Relaxed structures: Cmce Ga(111) on Fm-3m LiH(100)

4 cells of Ga(111) on 12 of LiH(100), with [1-10] along [011]; the film is strained by −3.3% and −4.8% in the plane and +3.4% along its normal. The learned potential PET-MAD placed the film on the substrate, for up to three pairs of terminations. DFT then relaxed up to 6 Å on each side of the interface, with the rest of the substrate held and the rest of the film rigid, and the same atoms of each slab alone.

The interface (Ga64H108Li108), relaxed in r2SCAN+rVV10:
280
Lattice="8.4661 0 0 0 11.2882 0 0 0 43.2" pbc="T T F"
H 1.411 1.412 7.387
H 4.234 1.412 7.387
H 7.056 1.412 7.387
H 1.411 4.234 7.387
H 4.234 4.234 7.387
H 7.056 4.234 7.387
H 1.411 7.056 7.387
H 4.234 7.056 7.387
H 7.056 7.056 7.387
H 1.411 9.878 7.387
H 4.234 9.878 7.387
H 7.056 9.878 7.387
Li 2.821 2.821 7.45
Li 5.643 2.821 7.45
Li 8.465 2.821 7.45
Li 2.821 5.643 7.45
Li 5.643 5.643 7.45
Li 8.465 5.643 7.45
Li 2.821 8.465 7.45
Li 5.643 8.465 7.45
Li 8.465 8.465 7.45
Li 2.821 11.287 7.45
Li 5.643 11.287 7.45
Li 8.465 11.287 7.45
H 0.001 0.001 9.374
H 2.823 0.001 9.374
H 5.645 0.001 9.374
Li 1.409 1.412 9.37
Li 4.231 1.412 9.37
Li 7.053 1.412 9.37
H 0.001 2.823 9.374
H 2.823 2.823 9.374
H 5.645 2.823 9.374
Li 1.409 4.234 9.37
Li 4.231 4.234 9.37
Li 7.053 4.234 9.37
H 0.001 5.645 9.374
H 2.823 5.645 9.374
H 5.645 5.645 9.374
Li 1.409 7.056 9.37
Li 4.231 7.056 9.37
Li 7.053 7.056 9.37
H 0.001 8.467 9.374
H 2.823 8.467 9.374
H 5.645 8.467 9.374
Li 1.409 9.878 9.37
Li 4.231 9.878 9.37
Li 7.053 9.878 9.37
Li 0 0 11.352
Li 2.822 0 11.352
Li 5.644 0 11.352
H 1.411 1.411 11.352
H 4.233 1.411 11.352
H 7.055 1.411 11.352
Li 0 2.822 11.352
Li 2.822 2.822 11.352
Li 5.644 2.822 11.352
H 1.411 4.233 11.352
H 4.233 4.233 11.352
H 7.055 4.233 11.352
Li 0 5.644 11.352
Li 2.822 5.644 11.352
Li 5.644 5.644 11.352
H 1.411 7.055 11.352
H 4.233 7.055 11.352
H 7.055 7.055 11.352
Li 0 8.466 11.352
Li 2.822 8.466 11.352
Li 5.644 8.466 11.352
H 1.411 9.877 11.352
H 4.233 9.877 11.352
H 7.055 9.877 11.352
H 0 0 13.348
H 2.822 0 13.348
H 5.644 0 13.348
Li 1.411 1.411 13.348
Li 4.233 1.411 13.348
Li 7.055 1.411 13.348
H 0 2.822 13.348
H 2.822 2.822 13.348
H 5.644 2.822 13.348
Li 1.411 4.233 13.348
Li 4.233 4.233 13.348
Li 7.055 4.233 13.348
H 0 5.644 13.348
H 2.822 5.644 13.348
H 5.644 5.644 13.348
Li 1.411 7.055 13.348
Li 4.233 7.055 13.348
Li 7.055 7.055 13.348
H 0 8.466 13.348
H 2.822 8.466 13.348
H 5.644 8.466 13.348
Li 1.411 9.877 13.348
Li 4.233 9.877 13.348
Li 7.055 9.877 13.348
Li 0 0 15.343
Li 2.822 0 15.343
Li 5.644 0 15.343
H 1.411 1.411 15.343
H 4.233 1.411 15.343
H 7.055 1.411 15.343
Li 0 2.822 15.343
Li 2.822 2.822 15.343
Li 5.644 2.822 15.343
H 1.411 4.233 15.343
H 4.233 4.233 15.343
H 7.055 4.233 15.343
Li 0 5.644 15.343
Li 2.822 5.644 15.343
Li 5.644 5.644 15.343
H 1.411 7.055 15.343
H 4.233 7.055 15.343
H 7.055 7.055 15.343
Li 0 8.466 15.343
Li 2.822 8.466 15.343
Li 5.644 8.466 15.343
H 1.411 9.877 15.343
H 4.233 9.877 15.343
H 7.055 9.877 15.343
H 0 0 17.339
H 2.822 0 17.339
H 5.644 0 17.339
Li 1.411 1.411 17.339
Li 4.233 1.411 17.339
Li 7.055 1.411 17.339
H 0 2.822 17.339
H 2.822 2.822 17.339
H 5.644 2.822 17.339
Li 1.411 4.233 17.339
Li 4.233 4.233 17.339
Li 7.055 4.233 17.339
H 0 5.644 17.339
H 2.822 5.644 17.339
H 5.644 5.644 17.339
Li 1.411 7.055 17.339
Li 4.233 7.055 17.339
Li 7.055 7.055 17.339
H 0 8.466 17.339
H 2.822 8.466 17.339
H 5.644 8.466 17.339
Li 1.411 9.877 17.339
Li 4.233 9.877 17.339
Li 7.055 9.877 17.339
Li 2.824 0 19.332
H 1.409 1.406 19.306
H 4.24 1.406 19.313
H 7.055 1.407 19.3
Li 0.011 2.824 19.312
Li 2.824 2.814 19.329
Li 5.636 2.823 19.314
H 1.416 4.24 19.316
H 4.234 4.239 19.319
H 7.056 4.231 19.317
Li 2.827 5.63 19.305
Li 5.655 5.633 19.325
Li 8.459 5.634 19.321
H 1.423 7.052 19.32
H 4.228 7.051 19.325
H 7.058 7.05 19.319
Li 2.827 8.474 19.306
Li 5.653 8.466 19.324
Li 8.462 8.467 19.321
H 1.417 9.864 19.319
H 4.234 9.864 19.321
H 7.056 9.872 19.315
Li 0.013 11.282 19.311
Li 5.634 11.283 19.312
Li 7.062 1.409 21.193
Li 1.428 7.046 21.219
Li 4.233 7.047 21.241
H 5.672 0.024 21.312
H 8.444 0.017 21.296
Li 1.388 1.405 21.308
Li 4.249 1.398 21.317
H 2.827 2.817 21.269
H 5.672 2.785 21.314
H 8.445 2.793 21.293
Li 1.418 4.237 21.309
Li 4.233 4.241 21.318
Li 7.063 4.178 21.317
H 0.034 5.658 21.312
H 5.628 5.651 21.318
Li 7.055 7.038 21.324
H 0.036 8.435 21.302
H 5.626 8.438 21.312
Li 1.425 9.863 21.319
Li 4.233 9.858 21.325
Li 7.057 9.919 21.293
H 2.828 11.273 21.283
H 2.827 5.697 21.379
H 2.827 8.401 21.389
H 1.382 1.396 23.199
Li 2.81 2.787 23.248
H 1.433 4.234 23.181
H 4.225 4.216 23.182
H 7.077 4.173 23.206
H 7.065 7.037 23.212
H 1.406 9.861 23.204
H 4.258 9.866 23.205
H 7.07 9.909 23.16
Li 2.815 0.017 23.309
H 4.24 1.393 23.27
Li 8.4 5.55 23.315
Li 5.759 8.543 23.321
Li 8.38 8.531 23.263
Li 0.118 2.884 23.433
Li 5.539 2.877 23.384
Li 5.738 5.53 23.355
Li 0.085 11.205 23.377
Li 5.578 11.204 23.388
Li 2.85 5.418 23.521
Li 2.829 8.678 23.537
H 7.086 1.38 23.834
H 4.405 7.019 23.8
H 1.264 7.046 23.885
Ga 4.686 7.127 25.521
Ga 6.956 1.463 25.557
Ga 0.741 7.125 25.566
Ga 2.76 1.529 25.827
Ga 1.733 3.808 26.005
Ga 8.099 9.424 26.044
Ga 6.003 3.778 26.102
Ga 3.889 9.453 26.088
Ga 1.72 10.592 26.234
Ga 8.064 4.984 26.331
Ga 3.834 4.938 26.4
Ga 5.949 10.621 26.429
Ga 6.847 7.242 26.706
Ga 0.476 1.633 26.94
Ga 4.84 1.607 27.032
Ga 2.642 7.269 27.035
Ga 5.031 3.725 28.546
Ga 0.777 3.757 28.507
Ga 7.126 9.29 28.483
Ga 2.88 9.392 28.522
Ga 1.798 0.392 28.883
Ga 8.098 6.048 28.878
Ga 6.048 0.325 28.994
Ga 3.889 6 28.963
Ga 3.796 1.596 29.524
Ga 8.034 1.608 29.487
Ga 1.637 7.246 29.525
Ga 5.903 7.228 29.474
Ga 2.732 3.886 29.989
Ga 6.988 3.917 30.005
Ga 4.846 9.511 29.989
Ga 0.617 9.575 29.958
Ga 0.86 0.35 31.53
Ga 5.093 0.35 31.53
Ga 2.976 5.994 31.53
Ga 7.209 5.994 31.53
Ga 4.046 2.665 31.953
Ga 8.279 2.665 31.953
Ga 1.929 8.309 31.953
Ga 6.162 8.309 31.953
Ga 1.823 3.869 32.618
Ga 6.056 3.869 32.618
Ga 3.939 9.513 32.618
Ga 8.172 9.513 32.618
Ga 2.832 0.52 32.977
Ga 7.066 0.52 32.977
Ga 0.716 6.165 32.977
Ga 4.949 6.165 32.977
Ga 3.197 2.634 34.507
Ga 7.43 2.634 34.507
Ga 1.08 8.278 34.507
Ga 5.313 8.278 34.507
Ga 2.038 4.974 35.168
Ga 6.271 4.974 35.168
Ga 4.154 10.618 35.168
Ga 8.388 10.618 35.168
Ga 2.007 0.497 35.55
Ga 6.24 0.497 35.55
Ga 4.123 6.141 35.55
Ga 8.357 6.141 35.55
Ga 0.977 2.799 35.892
Ga 5.21 2.799 35.892
Ga 3.094 8.443 35.892
Ga 7.327 8.443 35.892

The strained slab of Cmce Ga(111) alone (Ga64), relaxed in r2SCAN+rVV10:
64
Lattice="8.4661 0 0 0 11.2882 0 0 0 24" pbc="T T F"
Ga 2.652 1.489 6.733
Ga 0.515 7.234 6.695
Ga 1.688 3.712 7.423
Ga 3.799 9.382 7.489
Ga 8.037 9.452 7.522
Ga 6.99 1.556 7.65
Ga 5.941 3.851 7.608
Ga 4.857 7.118 7.619
Ga 8.106 5.021 7.7
Ga 1.699 10.602 7.677
Ga 5.869 10.611 7.818
Ga 3.725 4.919 7.861
Ga 4.529 1.618 8.381
Ga 2.39 7.227 8.373
Ga 7.087 7.253 8.533
Ga 0.767 1.578 8.559
Ga 0.766 3.765 9.991
Ga 2.869 9.328 9.972
Ga 7.087 9.425 10.048
Ga 4.974 3.713 10.054
Ga 5.993 0.414 10.391
Ga 3.89 6.024 10.434
Ga 1.825 0.297 10.537
Ga 8.157 5.991 10.511
Ga 3.803 1.593 11.033
Ga 8.049 1.594 10.955
Ga 1.694 7.239 11.023
Ga 5.922 7.243 10.977
Ga 2.708 3.885 11.49
Ga 6.946 3.873 11.497
Ga 0.593 9.498 11.498
Ga 4.812 9.55 11.48
Ga 0.832 0.314 13.045
Ga 5.065 0.314 13.045
Ga 2.949 5.958 13.045
Ga 7.182 5.958 13.045
Ga 4.018 2.628 13.468
Ga 8.251 2.628 13.468
Ga 1.902 8.273 13.468
Ga 6.135 8.273 13.468
Ga 1.795 3.833 14.133
Ga 6.028 3.833 14.133
Ga 3.912 9.477 14.133
Ga 8.145 9.477 14.133
Ga 2.805 0.484 14.491
Ga 7.038 0.484 14.491
Ga 0.688 6.128 14.491
Ga 4.921 6.128 14.491
Ga 3.169 2.598 16.022
Ga 7.402 2.598 16.022
Ga 1.052 8.242 16.022
Ga 5.285 8.242 16.022
Ga 2.01 4.938 16.683
Ga 6.244 4.938 16.683
Ga 4.127 10.582 16.683
Ga 8.36 10.582 16.683
Ga 1.979 0.461 17.065
Ga 6.212 0.461 17.065
Ga 4.096 6.104 17.065
Ga 8.329 6.104 17.065
Ga 0.95 2.762 17.406
Ga 5.183 2.762 17.406
Ga 3.066 8.406 17.406
Ga 7.299 8.406 17.406
